Relaxed surfaces of Si2TaNbSb2 (P4mm)

Miller indices refer to the conventional cell with roughly a = 3.6 Å, c = 8.2 Å. A slab's termination, or an adsorbate's site, needn't be the most stable one. Unless it was free, the lattice is the bulk crystal's, which may come from another functional.

A (001) slab (2 Nb, 4 Sb, 4 Si and 2 Ta atoms), relaxed in r2SCAN with the first 4 atoms held:
12
Lattice="3.656 0 0 0 3.656 0 0 0 29.3601" pbc="T T F"
Ta 0 0 12.539
Sb 1.828 1.828 13.724
Sb 0 0 15.636
Nb 1.828 1.828 16.816
Sb 0 0 7.372
Nb 1.828 1.828 8.643
Si 1.828 0 10.58
Si 0 1.828 10.58
Si 1.828 0 18.796
Si 0 1.828 18.796
Ta 0 0 20.719
Sb 1.828 1.828 22.029

A (101) slab (5 Nb, 10 Sb, 10 Si and 5 Ta atoms), relaxed in r2SCAN with the first 14 atoms held:
30
Lattice="3.656 0 0 0 8.9653 0 0 0 30.7014" pbc="T T F"
Nb 1.828 3.45 12.049
Ta 0 7.765 11.974
Si 0 5.243 12.85
Sb 0 1.627 13.237
Sb 1.828 8.101 14.126
Si 1.828 4.497 14.519
Ta 0 6.274 15.312
Nb 1.828 1.959 15.387
Si 0 3.752 16.188
Sb 0 0.136 16.575
Sb 1.828 6.61 17.465
Si 1.828 3.007 17.857
Nb 1.828 0.468 18.725
Ta 0 4.783 18.651
Sb 1.828 2.202 7.37
Si 1.828 7.43 7.962
Ta 0 0.287 8.696
Nb 1.828 4.936 8.786
Si 0 6.706 9.496
Sb 0 3.073 9.8
Sb 1.828 0.639 10.793
Si 1.828 5.975 11.174
Si 0 2.272 19.512
Sb 0 7.609 19.93
Sb 1.828 5.185 20.891
Si 1.828 1.536 21.204
Ta 0 3.309 21.883
Nb 1.828 7.944 22.039
Si 0 0.863 22.759
Sb 0 5.977 23.33

A (112) slab (5 Nb, 10 Sb, 10 Si and 5 Ta atoms), relaxed in r2SCAN with the first 8 atoms held:
30
Lattice="5.1703 0 0 0 9.6821 0 0 0 24.8075" pbc="T T F"
Sb 2.585 9.572 10.8
Sb 0 1.507 11.821
Si 1.293 4.855 12.407
Si 3.878 4.855 12.407
Ta 2.585 7.19 12.354
Nb 2.585 2.504 12.452
Sb 0 8.192 12.986
Sb 2.585 0.126 14.007
Sb 0 4.363 7.385
Sb 0 1.136 7.965
Ta 2.585 0.082 8.134
Si 1.321 7.533 8.11
Si 3.849 7.533 8.11
Nb 2.585 5.235 8.181
Sb 2.585 2.766 9.509
Nb 0 3.851 10.244
Si 1.293 6.212 10.25
Si 3.877 6.212 10.25
Ta 0 8.549 10.189
Si 1.293 3.495 14.548
Si 3.877 3.495 14.548
Nb 0 1.144 14.617
Ta 0 5.842 14.563
Sb 2.585 6.935 15.305
Ta 2.585 4.465 16.595
Si 1.327 2.175 16.691
Si 3.843 2.175 16.691
Sb 0 8.489 16.679
Nb 2.585 9.615 16.693
Sb 0 5.267 17.423

A (111) slab (5 Nb, 10 Sb, 10 Si and 5 Ta atoms), relaxed in r2SCAN with the first 8 atoms held:
30
Lattice="5.1703 0 0 2.5851 8.5845 0 0 0 26.0484" pbc="T T F"
Nb 5.17 5.16 11.203
Ta 5.17 0.303 12.38
Sb 2.585 1.433 12.737
Si 3.878 6.643 13.027
Si 6.463 6.643 13.027
Sb 5.17 3.256 13.313
Nb 2.585 4.382 13.668
Ta 5.17 8.11 14.845
Sb 2.585 2.624 7.412
Ta 5.17 1.708 7.693
Sb 5.17 4.903 8.221
Si 3.867 8.134 8.152
Si 6.473 8.134 8.152
Nb 2.585 5.888 8.796
Ta 2.585 1.064 9.951
Sb 5.17 2.286 10.299
Si 3.867 7.407 10.565
Si 6.474 7.407 10.565
Sb 2.585 3.976 10.799
Sb 5.17 0.718 15.241
Si 3.866 5.876 15.48
Si 6.475 5.876 15.48
Sb 2.585 2.412 15.77
Nb 5.17 3.625 16.093
Ta 2.585 7.382 17.226
Sb 5.17 8.339 17.836
Si 3.854 5.145 17.899
Si 6.486 5.145 17.899
Nb 2.585 2.976 18.396
Sb 5.17 1.962 18.541

A (223) slab (9 Nb, 18 Sb, 18 Si and 9 Ta atoms), relaxed in r2SCAN with the first 18 atoms held:
54
Lattice="5.1703 0 0 2.5851 18.1161 0 0 0 24.9078" pbc="T T F"
Ta 5.17 9.161 10.954
Sb 2.585 3.455 11.112
Si 1.293 6.849 11.289
Si 3.878 6.849 11.289
Sb 2.585 10.232 11.462
Nb 5.17 4.521 11.617
Ta 2.585 17.666 12.123
Sb 5.17 11.96 12.28
Si 3.878 15.354 12.458
Si 6.463 15.354 12.458
Sb 2.585 0.62 12.63
Nb 2.585 13.026 12.785
Ta 2.585 8.055 13.291
Sb 5.17 2.348 13.448
Si 1.293 5.743 13.626
Si 3.878 5.743 13.626
Sb 5.17 9.125 13.798
Nb 2.585 3.415 13.953
Sb 2.585 2.049 7.077
Sb 5.17 14.176 7.534
Ta 5.17 1.544 7.647
Si 3.843 17.442 7.904
Si 6.498 17.442 7.904
Nb 2.585 15.186 8.227
Sb 5.17 11.118 8.45
Sb 5.17 4.618 8.605
Ta 2.585 10.115 8.787
Si 1.307 7.902 8.99
Si 3.863 7.902 8.99
Nb 2.585 5.603 9.342
Ta 2.585 0.614 9.81
Sb 2.585 12.922 9.847
Si 3.871 16.42 10.17
Si 6.47 16.42 10.17
Sb 5.17 1.822 10.307
Nb 5.17 14.098 10.434
Ta 5.17 16.59 14.478
Sb 2.585 10.77 14.606
Si 3.875 14.263 14.746
Si 6.466 14.263 14.746
Nb 5.17 11.939 15.078
Sb 2.585 17.762 15.073
Ta 5.17 7.005 15.555
Si 1.265 4.691 15.928
Si 3.906 4.691 15.928
Nb 5.17 2.467 16.136
Sb 2.585 1.362 16.291
Sb 2.585 7.868 16.286
Ta 2.585 15.479 16.655
Si 3.84 13.213 17.025
Si 6.5 13.213 17.025
Sb 5.17 9.978 17.313
Nb 2.585 11.003 17.282
Sb 5.17 16.396 17.385

A (304) slab (10 Nb, 20 Sb, 20 Si and 10 Ta atoms), relaxed in r2SCAN with the first 24 atoms held:
60
Lattice="3.656 0 0 0 28.5825 0 0 0 25.8942" pbc="T T F"
Sb 0 13.241 11.077
Si 0 16.877 11.115
Nb 1.828 24.094 11.157
Si 1.828 7.038 11.638
Ta 0 28.388 11.587
Sb 1.828 10.663 11.669
Sb 0 22.145 12.124
Nb 1.828 4.416 12.204
Si 0 25.781 12.162
Ta 0 8.71 12.634
Si 1.828 15.942 12.685
Sb 1.828 19.567 12.716
Sb 0 2.466 13.171
Si 0 6.103 13.209
Nb 1.828 13.32 13.251
Ta 0 17.614 13.681
Si 1.828 24.846 13.732
Sb 1.828 28.471 13.764
Sb 0 11.37 14.218
Si 0 15.007 14.256
Nb 1.828 22.224 14.298
Ta 0 26.518 14.728
Si 1.828 5.167 14.779
Sb 1.828 8.792 14.811
Sb 1.828 3.742 7.417
Si 1.828 28.538 7.596
Nb 1.828 26.036 8.174
Ta 0 1.712 8.507
Sb 1.828 12.665 8.508
Si 1.828 8.861 8.606
Sb 0 24.029 8.874
Si 0 27.674 9.032
Nb 1.828 6.294 9.141
Sb 1.828 21.389 9.422
Ta 0 10.592 9.552
Si 1.828 17.746 9.667
Sb 0 4.323 9.937
Si 0 7.969 10.047
Nb 1.828 15.181 10.2
Sb 1.828 1.789 10.634
Ta 0 19.461 10.626
Si 1.828 26.713 10.621
Si 0 23.908 15.239
Nb 1.828 2.575 15.283
Sb 0 20.25 15.277
Ta 0 6.861 15.676
Si 1.828 14.068 15.84
Sb 1.828 17.732 15.942
Si 0 4.335 16.245
Sb 0 0.625 16.435
Nb 1.828 11.431 16.356
Ta 0 15.752 16.726
Si 1.828 22.932 16.852
Sb 1.828 26.62 17.039
Si 0 13.219 17.301
Sb 0 9.32 17.371
Nb 1.828 20.303 17.423
Ta 0 24.584 17.662
Si 0 22.125 18.317
Sb 0 18.229 18.462

A (302) slab (9 Nb, 18 Sb, 18 Si and 9 Ta atoms), relaxed in r2SCAN with the first 22 atoms held:
54
Lattice="3.656 0 0 0 25.6236 0 0 0 26.5414" pbc="T T F"
Ta 0 8.672 11.2
Si 0 15.175 11.229
Nb 1.828 4.404 11.836
Si 1.828 23.542 11.813
Sb 0 11.64 12.084
Sb 1.828 18.175 12.122
Si 0 6.286 12.397
Ta 0 25.407 12.368
Si 1.828 14.653 12.981
Nb 1.828 21.138 13.004
Sb 0 2.751 13.252
Sb 1.828 9.286 13.29
Ta 0 16.518 13.536
Si 0 23.02 13.565
Si 1.828 5.764 14.149
Nb 1.828 12.25 14.172
Sb 0 19.486 14.419
Sb 1.828 0.397 14.458
Ta 0 7.629 14.704
Si 0 14.131 14.733
Nb 1.828 3.361 15.34
Si 1.828 22.499 15.317
Sb 1.828 2.554 7.394
Si 1.828 24.53 8.432
Nb 1.828 5.408 8.495
Sb 1.828 19.3 8.527
Ta 0 0.808 8.928
Si 0 7.158 9.007
Si 1.828 15.659 9.594
Nb 1.828 22.176 9.583
Sb 0 3.705 9.679
Sb 1.828 10.447 9.749
Si 0 24.027 10.05
Ta 0 17.566 10.083
Si 1.828 6.792 10.65
Nb 1.828 13.316 10.765
Sb 0 20.46 10.836
Sb 1.828 1.454 10.968
Sb 0 10.604 15.59
Sb 1.828 17.22 15.692
Ta 0 24.352 15.767
Si 0 5.249 15.88
Si 1.828 13.642 16.492
Nb 1.828 20.094 16.481
Sb 0 1.554 16.795
Sb 1.828 8.372 16.841
Ta 0 15.495 16.935
Si 0 22.048 16.956
Si 1.828 4.901 17.552
Nb 1.828 11.235 17.651
Ta 0 6.659 17.99
Sb 0 18.306 18.016
Si 0 13.19 18.125
Sb 0 9.434 19.158

A (225) slab (11 Nb, 22 Sb, 22 Si and 11 Ta atoms), relaxed in r2SCAN with the first 28 atoms held:
66
Lattice="5.1703 0 0 2.5851 20.8595 0 0 0 26.9038" pbc="T T F"
Sb 2.585 8.886 11.338
Si 3.878 15.257 11.427
Si 6.463 15.257 11.427
Sb 5.17 0.758 11.508
Ta 5.17 17.585 11.618
Nb 2.585 1.684 12.239
Si 1.293 4.026 12.441
Si 3.878 4.026 12.441
Sb 2.585 18.515 12.352
Sb 5.17 10.387 12.523
Ta 2.585 6.354 12.633
Nb 2.585 11.313 13.254
Sb 5.17 7.284 13.367
Si 3.878 13.655 13.456
Si 6.463 13.655 13.456
Sb 5.17 20.016 13.537
Ta 2.585 15.983 13.647
Nb 5.17 0.082 14.268
Sb 5.17 16.913 14.381
Si 1.293 2.424 14.47
Si 3.878 2.424 14.47
Sb 2.585 8.785 14.552
Ta 5.17 4.753 14.662
Nb 5.17 9.711 15.283
Sb 2.585 5.682 15.396
Si 3.878 12.053 15.485
Si 6.463 12.053 15.485
Sb 2.585 18.414 15.566
Sb 5.17 4.573 7.406
Nb 2.585 4.778 8.373
Si 1.291 7.148 8.434
Si 3.879 7.148 8.434
Sb 5.17 13.652 8.396
Ta 2.585 9.34 8.708
Sb 5.17 10.446 8.685
Nb 2.585 14.478 9.28
Sb 2.585 2.176 9.386
Si 3.847 16.771 9.446
Si 6.493 16.771 9.446
Sb 5.17 19.795 9.352
Ta 2.585 18.985 9.716
Nb 5.17 3.337 10.199
Sb 2.585 11.889 10.346
Si 1.295 5.622 10.462
Si 3.875 5.622 10.462
Ta 5.17 7.946 10.637
Nb 5.17 12.894 11.196
Ta 5.17 14.399 15.712
Nb 5.17 19.354 16.268
Si 1.29 0.828 16.436
Si 3.881 0.828 16.436
Sb 2.585 15.415 16.564
Ta 2.585 3.097 16.703
Nb 2.585 8.319 17.213
Sb 5.17 4.303 17.516
Sb 5.17 7.526 17.549
Si 1.325 10.54 17.461
Si 3.845 10.54 17.461
Ta 2.585 12.831 17.605
Sb 5.17 16.818 18.08
Nb 2.585 17.964 18.213
Ta 5.17 1.688 18.499
Sb 5.17 13.596 18.512
Si 3.865 20.175 18.465
Si 6.476 20.175 18.465
Sb 2.585 1.923 19.496

A (201) slab (6 Nb, 12 Sb, 12 Si and 6 Ta atoms), relaxed in r2SCAN with the first 14 atoms held:
36
Lattice="3.656 0 0 0 16.7753 0 0 0 26.0209" pbc="T T F"
Sb 1.828 1.865 11.018
Sb 0 12.119 11.435
Nb 1.828 4.883 11.692
Si 0 6.799 12.12
Si 1.828 15.187 12.12
Ta 0 0.311 12.544
Sb 1.828 9.854 12.802
Sb 0 3.333 13.219
Nb 1.828 12.872 13.476
Si 1.828 6.401 13.904
Si 0 14.788 13.904
Ta 0 8.3 14.328
Sb 1.828 1.068 14.586
Sb 0 11.322 15.003
Sb 1.828 2.743 7.387
Nb 1.828 5.675 8.303
Si 0 7.458 8.692
Si 1.828 15.944 8.666
Ta 0 1.101 9.025
Sb 1.828 10.781 9.184
Sb 0 4.041 9.589
Nb 1.828 13.688 9.996
Si 0 15.558 10.323
Si 1.828 7.208 10.355
Ta 0 9.143 10.771
Nb 1.828 4.026 15.266
Si 0 5.976 15.659
Si 1.828 14.403 15.703
Ta 0 16.271 16.012
Sb 1.828 9.174 16.41
Sb 0 2.358 16.852
Nb 1.828 12.081 17.022
Si 1.828 5.745 17.354
Si 0 14.059 17.364
Ta 0 7.532 17.664
Sb 0 10.384 18.645

A (203) slab (7 Nb, 14 Sb, 14 Si and 7 Ta atoms), relaxed in r2SCAN with the first 16 atoms held:
42
Lattice="3.656 0 0 0 19.7063 0 0 0 25.5308" pbc="T T F"
Sb 1.828 1.588 10.711
Nb 1.828 15.027 10.913
Ta 0 19.292 11.57
Sb 0 13.029 11.775
Si 1.828 6.805 12.006
Si 0 16.658 12.006
Sb 1.828 10.424 12.23
Nb 1.828 4.157 12.432
Ta 0 8.422 13.089
Sb 0 2.159 13.294
Si 0 5.788 13.525
Si 1.828 15.641 13.525
Sb 1.828 19.259 13.748
Nb 1.828 12.992 13.951
Ta 0 17.258 14.608
Sb 0 10.995 14.813
Sb 1.828 3.727 7.613
Si 1.828 19.642 7.587
Nb 1.828 17.114 8.038
Ta 0 1.642 8.586
Sb 0 15.073 8.629
Sb 1.828 12.408 9.04
Si 0 18.704 8.979
Si 1.828 8.758 9.088
Nb 1.828 6.168 9.474
Ta 0 10.415 10.138
Sb 0 4.162 10.166
Si 0 7.792 10.472
Si 1.828 17.668 10.517
Si 1.828 4.804 15.049
Si 0 14.628 14.98
Sb 1.828 8.447 15.347
Nb 1.828 2.174 15.407
Ta 0 6.437 16.027
Sb 0 0.16 16.449
Si 0 3.883 16.46
Si 1.828 13.577 16.537
Sb 1.828 17.249 16.921
Nb 1.828 10.926 16.963
Ta 0 15.183 17.434
Sb 0 8.803 17.893
Si 0 12.693 17.956

A (313) slab (10 Nb, 20 Sb, 20 Si and 10 Ta atoms), relaxed in r2SCAN with the first 22 atoms held:
60
Lattice="8.9653 0 0 -1.4909 11.4646 0 0 0 26.291" pbc="T T F"
Ta 7.765 2.176 11.246
Sb 1.627 6.041 11.389
Sb -0.864 8.049 11.708
Nb 3.45 0.449 11.85
Si 5.243 2.431 12.083
Si 4.497 8.163 12.083
Ta 6.274 10.143 12.31
Sb 1.627 2.543 12.454
Sb 8.101 4.551 12.773
Nb 1.959 8.416 12.914
Si 4.497 4.665 13.148
Si 3.752 10.398 13.148
Ta 6.274 6.645 13.375
Sb 0.136 10.51 13.518
Sb 8.101 1.053 13.837
Nb 1.959 4.918 13.979
Si 4.497 1.168 14.213
Si 3.752 6.9 14.213
Ta 6.274 3.148 14.439
Sb 0.136 7.013 14.583
Sb 6.61 9.021 14.902
Nb 1.959 1.421 15.043
Sb 0.691 10.73 7.375
Si 5.9 10.685 8.008
Ta 0.2 1.031 8.264
Sb 0.703 7.152 8.474
Nb 3.416 10.912 8.733
Si 6.683 1.419 8.903
Si 5.913 7.227 9.017
Sb 3.231 1.637 9.133
Ta 7.751 9.201 9.213
Sb 0.508 3.628 9.287
Nb 3.434 7.469 9.816
Si 5.962 3.71 9.96
Si 5.208 9.399 9.976
Ta 7.738 5.703 10.227
Sb 1.561 9.509 10.26
Sb 0.702 0.097 10.719
Nb 3.426 3.926 10.807
Si 5.99 0.199 11.018
Si 5.208 5.902 10.993
Si 3.744 3.4 15.259
Si 3.037 9.162 15.303
Ta 4.812 11.138 15.473
Sb 0.067 3.499 15.603
Sb 6.701 5.55 16.021
Nb 0.502 9.36 16.075
Si 3.028 5.663 16.311
Si 2.297 11.351 16.341
Ta 4.811 7.578 16.463
Sb -1.298 11.429 16.955
Nb 0.481 5.885 17.103
Sb 6.504 1.951 17.168
Si 2.366 7.844 17.292
Si 3.046 2.185 17.386
Ta 4.827 4.151 17.513
Sb 7.474 7.936 17.801
Nb 0.551 2.556 18.074
Si 2.365 4.37 18.284
Sb 7.487 4.377 18.88

A (110) slab (10 Nb, 20 Sb, 20 Si and 10 Ta atoms), relaxed in r2SCAN with the first 16 atoms held:
60
Lattice="8.1861 0 0 0 10.3406 0 0 0 27.8257" pbc="T T F"
Si 0.005 1.293 12.62
Si 0.005 3.878 12.62
Si 0.005 6.463 12.62
Si 0.005 9.048 12.62
Sb 3.136 0 13.913
Nb 6.228 0 13.913
Ta 1.951 2.585 13.913
Sb 5.048 2.585 13.913
Sb 3.136 5.17 13.913
Nb 6.228 5.17 13.913
Ta 1.951 7.755 13.913
Sb 5.048 7.755 13.913
Si 0.005 1.293 15.205
Si 0.005 3.878 15.205
Si 0.005 6.463 15.205
Si 0.005 9.048 15.205
Si 8.124 6.476 7.714
Si 8.125 9.04 7.712
Sb 5.468 7.757 8.381
Sb 2.929 0.01 8.48
Sb 5.123 2.585 8.548
Sb 2.934 5.162 8.476
Nb 6.265 0.029 8.878
Nb 6.263 5.143 8.877
Ta 1.847 7.755 8.856
Ta 1.977 2.586 8.964
Si 8.181 3.868 10.049
Si 8.182 1.305 10.051
Si 8.18 6.445 10.134
Si 8.18 9.067 10.134
Ta 1.972 0.008 11.338
Sb 4.978 -0.001 11.3
Sb 3.212 2.585 11.344
Ta 1.971 5.163 11.334
Sb 4.977 5.172 11.3
Sb 3.205 7.756 11.267
Nb 6.205 7.756 11.338
Nb 6.203 2.585 11.352
Ta 1.979 -0.001 16.498
Sb 3.207 2.586 16.512
Nb 6.21 2.589 16.485
Ta 1.975 5.169 16.471
Sb 4.975 5.169 16.503
Sb 3.207 7.753 16.51
Nb 6.208 7.75 16.482
Sb 4.984 0 16.565
Si 0.002 1.302 17.695
Si 0.002 9.034 17.694
Si 0.012 3.884 17.772
Si 0.01 6.451 17.769
Ta 1.92 2.599 18.924
Nb 6.218 5.167 18.89
Ta 1.919 7.735 18.92
Nb 6.332 10.339 18.993
Sb 5.214 2.593 19.304
Sb 2.931 5.169 19.337
Sb 5.223 7.742 19.3
Sb 2.771 10.337 19.433
Si 0.087 1.282 20.112
Si 0.087 9.049 20.113
